Relaxed surfaces of NiPt2Sb3 (P63/mmc)

Miller indices refer to the conventional cell with roughly a = 4.1 Å, c = 16.0 Å. A slab's termination, or an adsorbate's site, needn't be the most stable one. Unless it was free, the lattice is the bulk crystal's, which may come from another functional.

A (10-10) slab (6 Ni, 12 Pt and 18 Sb atoms), relaxed in r2SCAN:
36
Lattice="4.1076 0 0 0 16.1129 0 0 0 23.7662" pbc="T T F"
Sb 0 4.028 7.264
Sb 0 9.237 7.317
Sb 0 14.932 7.317
Pt 2.054 10.652 8.435
Pt 2.054 13.517 8.435
Pt 2.054 2.636 8.464
Pt 2.054 5.421 8.464
Ni 2.054 8.062 8.484
Ni 2.054 16.108 8.484
Sb 0 1.222 9.442
Sb 0 6.834 9.442
Sb 0 12.085 9.401
Sb 2.054 4.028 10.781
Sb 2.054 9.274 10.765
Sb 2.054 14.895 10.765
Ni 0 0 11.883
Pt 0 2.621 11.912
Pt 0 5.435 11.912
Ni 0 8.056 11.883
Pt 0 10.677 11.854
Pt 0 13.492 11.854
Sb 2.054 1.218 13.001
Sb 2.054 6.839 13.001
Sb 2.054 12.085 12.985
Sb 0 9.279 14.325
Sb 0 14.891 14.325
Sb 0 4.028 14.365
Ni 2.054 0.005 15.282
Pt 2.054 2.596 15.331
Pt 2.054 5.461 15.331
Ni 2.054 8.051 15.282
Pt 2.054 10.692 15.302
Pt 2.054 13.477 15.302
Sb 0 1.181 16.449
Sb 0 6.876 16.449
Sb 0 12.085 16.503

A (10-10) slab with H added as an adsorbate (1 H, 12 Ni, 24 Pt and 36 Sb atoms), relaxed in r2SCAN with the first 48 atoms held:
73
Lattice="8.2153 0 0 0 16.1129 0 0 0 23.7662" pbc="T T F"
Sb 0 4.028 6.014
Sb 4.108 4.028 6.014
Sb 0 9.237 6.067
Sb 4.108 9.237 6.067
Sb 0 14.932 6.067
Sb 4.108 14.932 6.067
Pt 2.054 2.636 7.214
Pt 6.161 2.636 7.214
Pt 2.054 5.421 7.214
Pt 6.161 5.421 7.214
Ni 2.054 8.062 7.234
Ni 6.161 8.062 7.234
Pt 2.054 10.652 7.185
Pt 6.161 10.652 7.185
Pt 2.054 13.517 7.185
Pt 6.161 13.517 7.185
Ni 2.054 16.108 7.234
Ni 6.161 16.108 7.234
Sb 0 1.222 8.192
Sb 4.108 1.222 8.192
Sb 0 6.834 8.192
Sb 4.108 6.834 8.192
Sb 0 12.085 8.151
Sb 4.108 12.085 8.151
Sb 2.054 4.028 9.531
Sb 6.161 4.028 9.531
Sb 2.054 9.274 9.515
Sb 6.161 9.274 9.515
Sb 2.054 14.895 9.515
Sb 6.161 14.895 9.515
Ni 0 0 10.633
Ni 4.108 0 10.633
Ni 0 8.056 10.633
Ni 4.108 8.056 10.633
Pt 0 10.677 10.604
Pt 4.108 10.677 10.604
Pt 0 13.492 10.604
Pt 4.108 13.492 10.604
Pt 0 2.621 10.662
Pt 4.108 2.621 10.662
Pt 0 5.435 10.662
Pt 4.108 5.435 10.662
Sb 2.054 12.085 11.735
Sb 6.161 12.085 11.735
Sb 2.054 1.218 11.751
Sb 6.161 1.218 11.751
Sb 2.054 6.839 11.751
Sb 6.161 6.839 11.751
Sb 4.123 14.886 13.039
Sb 8.2 14.886 13.04
Sb 0.011 4.03 13.115
Sb 4.097 4.03 13.115
Sb 0.011 9.273 13.074
Sb 4.096 9.273 13.074
Ni 6.161 0.008 14.033
Ni 6.161 8.044 14.033
Ni 2.054 8.05 14.038
Pt 6.161 10.673 14.04
Pt 2.053 2.581 14.095
Pt 6.161 2.611 14.068
Pt 2.054 5.46 14.089
Pt 6.161 5.459 14.076
Pt 2.053 10.714 14.056
Pt 6.161 13.465 14.062
Ni 2.054 16.098 14.106
Pt 2.053 13.484 14.164
Sb 4.134 1.209 15.211
Sb 8.188 1.209 15.211
Sb 4.109 6.875 15.202
Sb 8.214 6.875 15.202
H 2.054 14.821 15.221
Sb 4.14 12.046 15.283
Sb 8.182 12.046 15.284

A (10-10) slab with H added as an adsorbate (1 H, 12 Ni, 24 Pt and 36 Sb atoms), relaxed in r2SCAN with the first 48 atoms held:
73
Lattice="8.2153 0 0 0 16.1129 0 0 0 23.7662" pbc="T T F"
Sb 0 4.028 6.014
Sb 4.108 4.028 6.014
Sb 0 9.237 6.067
Sb 4.108 9.237 6.067
Sb 0 14.932 6.067
Sb 4.108 14.932 6.067
Pt 2.054 2.636 7.214
Pt 6.161 2.636 7.214
Pt 2.054 5.421 7.214
Pt 6.161 5.421 7.214
Ni 2.054 8.062 7.234
Ni 6.161 8.062 7.234
Pt 2.054 10.652 7.185
Pt 6.161 10.652 7.185
Pt 2.054 13.517 7.185
Pt 6.161 13.517 7.185
Ni 2.054 16.108 7.234
Ni 6.161 16.108 7.234
Sb 0 1.222 8.192
Sb 4.108 1.222 8.192
Sb 0 6.834 8.192
Sb 4.108 6.834 8.192
Sb 0 12.085 8.151
Sb 4.108 12.085 8.151
Sb 2.054 4.028 9.531
Sb 6.161 4.028 9.531
Sb 2.054 9.274 9.515
Sb 6.161 9.274 9.515
Sb 2.054 14.895 9.515
Sb 6.161 14.895 9.515
Ni 0 0 10.633
Ni 4.108 0 10.633
Ni 0 8.056 10.633
Ni 4.108 8.056 10.633
Pt 0 10.677 10.604
Pt 4.108 10.677 10.604
Pt 0 13.492 10.604
Pt 4.108 13.492 10.604
Pt 0 2.621 10.662
Pt 4.108 2.621 10.662
Pt 0 5.435 10.662
Pt 4.108 5.435 10.662
Sb 2.054 12.085 11.735
Sb 6.161 12.085 11.735
Sb 2.054 1.218 11.751
Sb 6.161 1.218 11.751
Sb 2.054 6.839 11.751
Sb 6.161 6.839 11.751
Sb 4.124 4.029 13.08
Sb 8.199 4.029 13.08
Sb 0.006 9.277 13.076
Sb 4.102 9.277 13.076
Sb 0.006 14.894 13.076
Sb 4.102 14.894 13.076
Ni 2.054 0.031 14.031
Ni 2.054 8.027 14.032
Ni 6.162 8.061 14.025
Ni 6.161 16.109 14.025
Pt 6.162 2.592 14.086
Pt 6.162 5.467 14.086
Pt 2.054 10.693 14.057
Pt 6.162 10.696 14.051
Pt 2.054 13.478 14.057
Pt 6.161 13.474 14.051
Pt 2.054 2.614 14.186
Pt 2.054 5.446 14.184
Sb 4.132 1.152 15.222
Sb 8.191 1.152 15.222
Sb 4.132 6.907 15.222
Sb 8.191 6.907 15.222
H 2.054 4.031 15.26
Sb 0 12.086 15.253
Sb 4.108 12.086 15.253

A (10-10) slab with S added as an adsorbate (12 Ni, 24 Pt, 1 S and 36 Sb atoms), relaxed in r2SCAN with the first 48 atoms held:
73
Lattice="8.2153 0 0 0 16.1129 0 0 0 23.7662" pbc="T T F"
Sb 0 4.028 6.014
Sb 4.108 4.028 6.014
Sb 0 9.237 6.067
Sb 4.108 9.237 6.067
Sb 0 14.932 6.067
Sb 4.108 14.932 6.067
Pt 2.054 2.636 7.214
Pt 6.161 2.636 7.214
Pt 2.054 5.421 7.214
Pt 6.161 5.421 7.214
Ni 2.054 8.062 7.234
Ni 6.161 8.062 7.234
Pt 2.054 10.652 7.185
Pt 6.161 10.652 7.185
Pt 2.054 13.517 7.185
Pt 6.161 13.517 7.185
Ni 2.054 16.108 7.234
Ni 6.161 16.108 7.234
Sb 0 1.222 8.192
Sb 4.108 1.222 8.192
Sb 0 6.834 8.192
Sb 4.108 6.834 8.192
Sb 0 12.085 8.151
Sb 4.108 12.085 8.151
Sb 2.054 4.028 9.531
Sb 6.161 4.028 9.531
Sb 2.054 9.274 9.515
Sb 6.161 9.274 9.515
Sb 2.054 14.895 9.515
Sb 6.161 14.895 9.515
Ni 0 0 10.633
Ni 4.108 0 10.633
Ni 0 8.056 10.633
Ni 4.108 8.056 10.633
Pt 0 10.677 10.604
Pt 4.108 10.677 10.604
Pt 0 13.492 10.604
Pt 4.108 13.492 10.604
Pt 0 2.621 10.662
Pt 4.108 2.621 10.662
Pt 0 5.435 10.662
Pt 4.108 5.435 10.662
Sb 2.054 12.085 11.735
Sb 6.161 12.085 11.735
Sb 2.054 1.218 11.751
Sb 6.161 1.218 11.751
Sb 2.054 6.839 11.751
Sb 6.161 6.839 11.751
Sb 4.134 14.878 13.019
Sb 8.189 14.878 13.019
Sb 0.023 4.05 13.109
Sb 4.084 4.05 13.109
Sb 0.015 9.252 13.065
Sb 4.092 9.252 13.065
Ni 2.054 0.028 14.004
Pt 6.161 2.617 14.019
Ni 2.054 8.039 14.046
Ni 6.161 8.034 14.034
Pt 6.161 10.651 14.013
Ni 6.161 0.015 14.06
Pt 2.054 2.63 14.117
Pt 2.054 5.478 14.1
Pt 6.161 5.451 14.077
Pt 2.054 10.668 14.059
Pt 2.054 13.433 14.148
Pt 6.161 13.456 14.065
Sb 4.127 1.205 15.232
Sb 8.196 1.205 15.232
Sb 4.117 6.873 15.214
Sb 8.206 6.873 15.214
Sb 4.155 12.003 15.276
Sb 8.168 12.003 15.276
S 2.054 15.039 15.9

A (10-10) slab with S added as an adsorbate (12 Ni, 24 Pt, 1 S and 36 Sb atoms), relaxed in r2SCAN with the first 48 atoms held:
73
Lattice="8.2153 0 0 0 16.1129 0 0 0 23.7662" pbc="T T F"
Sb 0 4.028 6.014
Sb 4.108 4.028 6.014
Sb 0 9.237 6.067
Sb 4.108 9.237 6.067
Sb 0 14.932 6.067
Sb 4.108 14.932 6.067
Pt 2.054 2.636 7.214
Pt 6.161 2.636 7.214
Pt 2.054 5.421 7.214
Pt 6.161 5.421 7.214
Ni 2.054 8.062 7.234
Ni 6.161 8.062 7.234
Pt 2.054 10.652 7.185
Pt 6.161 10.652 7.185
Pt 2.054 13.517 7.185
Pt 6.161 13.517 7.185
Ni 2.054 16.108 7.234
Ni 6.161 16.108 7.234
Sb 0 1.222 8.192
Sb 4.108 1.222 8.192
Sb 0 6.834 8.192
Sb 4.108 6.834 8.192
Sb 0 12.085 8.151
Sb 4.108 12.085 8.151
Sb 2.054 4.028 9.531
Sb 6.161 4.028 9.531
Sb 2.054 9.274 9.515
Sb 6.161 9.274 9.515
Sb 2.054 14.895 9.515
Sb 6.161 14.895 9.515
Ni 0 0 10.633
Ni 4.108 0 10.633
Ni 0 8.056 10.633
Ni 4.108 8.056 10.633
Pt 0 10.677 10.604
Pt 4.108 10.677 10.604
Pt 0 13.492 10.604
Pt 4.108 13.492 10.604
Pt 0 2.621 10.662
Pt 4.108 2.621 10.662
Pt 0 5.435 10.662
Pt 4.108 5.435 10.662
Sb 2.054 12.085 11.735
Sb 6.161 12.085 11.735
Sb 2.054 1.218 11.751
Sb 6.161 1.218 11.751
Sb 2.054 6.839 11.751
Sb 6.161 6.839 11.751
Sb 4.124 4.028 13.076
Sb 8.199 4.028 13.076
Sb 0.009 9.3 13.064
Sb 4.099 9.3 13.064
Sb 0.009 14.869 13.064
Sb 4.099 14.869 13.064
Ni 2.054 8.089 14.028
Ni 6.161 8.08 13.985
Ni 2.054 16.081 14.028
Ni 6.161 16.089 13.985
Pt 6.161 2.579 14.094
Pt 6.161 5.478 14.094
Pt 2.054 10.705 14.069
Pt 6.161 10.701 14.055
Pt 2.054 13.464 14.069
Pt 6.161 13.468 14.055
Pt 2.054 2.531 14.16
Pt 2.054 5.525 14.16
Sb 4.152 1.105 15.215
Sb 8.171 1.105 15.215
Sb 4.152 6.952 15.215
Sb 8.171 6.952 15.215
Sb 0.001 12.085 15.269
Sb 4.106 12.085 15.269
S 2.054 4.028 15.984
